Relaxed structures from a DFT study of CH3CH2CH adsorbed on N/Ti-terminated TiN(100)

They can include metastable forms and reference structures, such as a clean host or a free molecule. Learned potentials proposed many of the starting structures, and made any amorphous part.

A slab (C3H6N48Ti48), relaxed in rev-vdW-DF2 with the first 48 atoms held:
105
Lattice="10.7848 0 0 -4.148 9.9552 0 0 0 25" pbc="T T F"
N 0.01 0 6
Ti 2.084 0.415 6
N 4.158 0.83 6
Ti 6.232 1.244 6
N 8.306 1.659 6
Ti -0.405 2.074 6
N 1.669 2.489 6
Ti 3.743 2.904 6
N 5.817 3.318 6
Ti 7.891 3.733 6
N -0.82 4.148 6
Ti 1.254 4.563 6
N 3.328 4.978 6
Ti 5.402 5.392 6
N 7.476 5.807 6
Ti -1.234 6.222 6
N 0.84 6.637 6
Ti 2.914 7.052 6
N 4.988 7.466 6
Ti 7.062 7.881 6
N -1.649 8.296 6
Ti 0.425 8.711 6
N 2.499 9.126 6
Ti 4.573 9.54 6
Ti 0.01 0 8.115
N 2.084 0.415 8.115
Ti 4.158 0.83 8.115
N 6.232 1.244 8.115
Ti 8.306 1.659 8.115
N -0.405 2.074 8.115
Ti 1.669 2.489 8.115
N 3.743 2.904 8.115
Ti 5.817 3.318 8.115
N 7.891 3.733 8.115
Ti -0.82 4.148 8.115
N 1.254 4.563 8.115
Ti 3.328 4.978 8.115
N 5.402 5.392 8.115
Ti 7.476 5.807 8.115
N -1.234 6.222 8.115
Ti 0.84 6.637 8.115
N 2.914 7.052 8.115
Ti 4.988 7.466 8.115
N 7.062 7.881 8.115
Ti -1.649 8.296 8.115
N 0.425 8.711 8.115
Ti 2.499 9.126 8.115
N 4.573 9.54 8.115
Ti 2.08 0.423 10.23
N 4.158 0.831 10.239
Ti 6.229 1.246 10.21
N 8.303 1.657 10.238
Ti -0.4 2.081 10.231
N 1.669 2.497 10.239
Ti 3.733 2.912 10.232
N 5.819 3.316 10.239
Ti 7.897 3.731 10.223
N -0.817 4.151 10.235
Ti 1.257 4.582 10.241
N 3.328 4.978 10.241
Ti 5.395 5.386 10.22
N 7.479 5.809 10.238
Ti -1.212 6.22 10.227
Ti 2.896 7.043 10.226
N 4.988 7.466 10.239
Ti 7.067 7.882 10.207
N -1.65 8.297 10.242
Ti 0.423 8.708 10.204
N 2.498 9.127 10.24
Ti 4.575 9.544 10.209
N -4.139 9.953 10.237
N 0.838 6.636 10.264
Ti 4.172 0.828 12.231
Ti 8.299 1.641 12.229
Ti 1.677 2.395 12.235
Ti 5.833 3.308 12.234
Ti -0.914 4.114 12.226
Ti 3.42 4.983 12.243
Ti 7.46 5.819 12.228
Ti 4.992 7.481 12.225
Ti -1.665 8.31 12.236
Ti 2.509 9.133 12.228
Ti 6.635 9.942 12.23
Ti 0.809 6.712 12.333
N 2.934 7.071 12.34
N 2.085 0.4 12.402
N 6.231 1.242 12.384
N -0.411 2.07 12.383
N 3.74 2.899 12.393
N 7.88 3.728 12.397
N 5.412 5.396 12.398
N -1.245 6.216 12.382
N 7.06 7.881 12.382
N 0.425 8.715 12.396
N 4.57 9.539 12.382
N 1.264 4.543 12.479
C 1.346 5.184 13.787
H 2.403 5.371 14.153
H 1.073 2.379 14.59
H -0.48 4.359 14.638
C 0.589 4.501 14.915
C 1.185 3.162 15.365
H 2.256 3.269 15.596
H 0.557 5.193 15.774
H 0.676 2.766 16.258

A slab (C3H6N48Ti48), relaxed in rev-vdW-DF2 with the first 48 atoms held:
105
Lattice="10.7848 0 0 -4.148 9.9552 0 0 0 25" pbc="T T F"
N 0.01 0 6
Ti 2.084 0.415 6
N 4.158 0.83 6
Ti 6.232 1.244 6
N 8.306 1.659 6
Ti -0.405 2.074 6
N 1.669 2.489 6
Ti 3.743 2.904 6
N 5.817 3.318 6
Ti 7.891 3.733 6
N -0.82 4.148 6
Ti 1.254 4.563 6
N 3.328 4.978 6
Ti 5.402 5.392 6
N 7.476 5.807 6
Ti -1.234 6.222 6
N 0.84 6.637 6
Ti 2.914 7.052 6
N 4.988 7.466 6
Ti 7.062 7.881 6
N -1.649 8.296 6
Ti 0.425 8.711 6
N 2.499 9.126 6
Ti 4.573 9.54 6
Ti 0.01 0 8.115
N 2.084 0.415 8.115
Ti 4.158 0.83 8.115
N 6.232 1.244 8.115
Ti 8.306 1.659 8.115
N -0.405 2.074 8.115
Ti 1.669 2.489 8.115
N 3.743 2.904 8.115
Ti 5.817 3.318 8.115
N 7.891 3.733 8.115
Ti -0.82 4.148 8.115
N 1.254 4.563 8.115
Ti 3.328 4.978 8.115
N 5.402 5.392 8.115
Ti 7.476 5.807 8.115
N -1.234 6.222 8.115
Ti 0.84 6.637 8.115
N 2.914 7.052 8.115
Ti 4.988 7.466 8.115
N 7.062 7.881 8.115
Ti -1.649 8.296 8.115
N 0.425 8.711 8.115
Ti 2.499 9.126 8.115
N 4.573 9.54 8.115
N 0.009 0.007 10.24
Ti 2.077 0.424 10.229
N 4.16 0.828 10.239
Ti 6.238 1.242 10.225
N 8.309 1.662 10.234
Ti -0.403 2.095 10.237
N 1.668 2.489 10.241
Ti 3.734 2.897 10.221
N 5.819 3.32 10.239
Ti 7.913 3.731 10.227
Ti 1.237 4.554 10.226
N 3.329 4.978 10.239
Ti 5.408 5.394 10.207
N 7.476 5.808 10.242
Ti -1.236 6.22 10.204
N 0.84 6.639 10.24
Ti 2.917 7.055 10.209
N 4.987 7.464 10.237
Ti 7.058 7.886 10.226
N -1.649 8.298 10.239
Ti 0.423 8.713 10.211
N 2.496 9.123 10.238
Ti 4.574 9.547 10.23
N -0.82 4.148 10.262
Ti 4.173 0.82 12.234
Ti 8.214 1.624 12.227
Ti 1.759 2.495 12.24
Ti 5.8 3.33 12.228
Ti 3.333 4.991 12.226
Ti 7.461 5.819 12.236
Ti 0.85 6.645 12.229
Ti 4.977 7.454 12.231
Ti -1.635 8.295 12.231
Ti 2.494 9.108 12.23
Ti 6.655 9.859 12.226
Ti -0.842 4.228 12.33
N 1.274 4.578 12.347
N 2.077 0.411 12.394
N 6.22 1.239 12.398
N 3.752 2.907 12.398
N 7.88 3.729 12.377
N 5.401 5.392 12.381
N -1.234 6.228 12.396
N 2.912 7.05 12.382
N 7.063 7.869 12.4
N 0.424 8.709 12.384
N 4.572 9.535 12.39
N -0.4 2.054 12.478
C -0.362 2.694 13.789
H 0.678 2.831 14.208
H 8.492 1.998 14.527
C 9.548 2.08 14.874
H 9.86 1.044 15.121
H 9.14 3.939 15.922
C 9.542 2.937 16.138
H -0.218 3.064 16.521
H 8.937 2.48 16.934

A slab (C3H6N48Ti48), relaxed in rev-vdW-DF2 with the first 48 atoms held:
105
Lattice="10.7848 0 0 -4.148 9.9552 0 0 0 25" pbc="T T F"
N 0.01 0 6
Ti 2.084 0.415 6
N 4.158 0.83 6
Ti 6.232 1.244 6
N 8.306 1.659 6
Ti -0.405 2.074 6
N 1.669 2.489 6
Ti 3.743 2.904 6
N 5.817 3.318 6
Ti 7.891 3.733 6
N -0.82 4.148 6
Ti 1.254 4.563 6
N 3.328 4.978 6
Ti 5.402 5.392 6
N 7.476 5.807 6
Ti -1.234 6.222 6
N 0.84 6.637 6
Ti 2.914 7.052 6
N 4.988 7.466 6
Ti 7.062 7.881 6
N -1.649 8.296 6
Ti 0.425 8.711 6
N 2.499 9.126 6
Ti 4.573 9.54 6
Ti 0.01 0 8.115
N 2.084 0.415 8.115
Ti 4.158 0.83 8.115
N 6.232 1.244 8.115
Ti 8.306 1.659 8.115
N -0.405 2.074 8.115
Ti 1.669 2.489 8.115
N 3.743 2.904 8.115
Ti 5.817 3.318 8.115
N 7.891 3.733 8.115
Ti -0.82 4.148 8.115
N 1.254 4.563 8.115
Ti 3.328 4.978 8.115
N 5.402 5.392 8.115
Ti 7.476 5.807 8.115
N -1.234 6.222 8.115
Ti 0.84 6.637 8.115
N 2.914 7.052 8.115
Ti 4.988 7.466 8.115
N 7.062 7.881 8.115
Ti -1.649 8.296 8.115
N 0.425 8.711 8.115
Ti 2.499 9.126 8.115
N 4.573 9.54 8.115
N 0.01 0.001 10.241
Ti 2.082 0.406 10.206
N 4.159 0.83 10.243
Ti 6.235 1.247 10.209
N 8.307 1.659 10.236
Ti -0.405 2.081 10.223
N 1.672 2.49 10.238
Ti 3.745 2.904 10.211
N 5.816 3.316 10.239
Ti 7.893 3.743 10.234
N -0.821 4.154 10.242
Ti 1.246 4.576 10.23
N 3.33 4.976 10.235
Ti 5.41 5.392 10.219
N 7.477 5.81 10.24
Ti -1.24 6.24 10.247
N 0.832 6.636 10.232
Ti 2.896 7.044 10.223
N 4.987 7.467 10.239
Ti 7.086 7.88 10.223
Ti 0.409 8.698 10.233
N 2.498 9.126 10.235
Ti 4.576 9.543 10.209
N -1.648 8.296 10.27
Ti -0.004 0.009 12.23
Ti 4.171 0.842 12.234
Ti 8.297 1.652 12.231
Ti 1.687 2.484 12.228
Ti 5.817 3.304 12.232
Ti -0.793 4.055 12.23
Ti 3.35 4.965 12.226
Ti 7.393 5.772 12.246
Ti 0.933 6.645 12.24
Ti 4.971 7.479 12.224
Ti 2.504 9.141 12.224
N 7.029 7.898 12.321
Ti -1.641 8.377 12.346
N 2.09 0.419 12.398
N 6.234 1.245 12.383
N -0.399 2.065 12.399
N 3.748 2.901 12.383
N 7.899 3.728 12.401
N 1.258 4.554 12.382
N 5.396 5.388 12.396
N 2.928 7.056 12.387
N 0.438 8.716 12.383
N 4.572 9.542 12.379
N -1.236 6.2 12.515
C -1.651 6.737 13.806
H 8.039 6.562 14.06
H 1.249 6.306 14.433
C -0.874 6.291 15.039
H 0.61 7.894 14.994
H -0.862 5.181 15.113
C 0.56 6.806 15.145
H -1.441 6.642 15.918
H 0.991 6.567 16.13
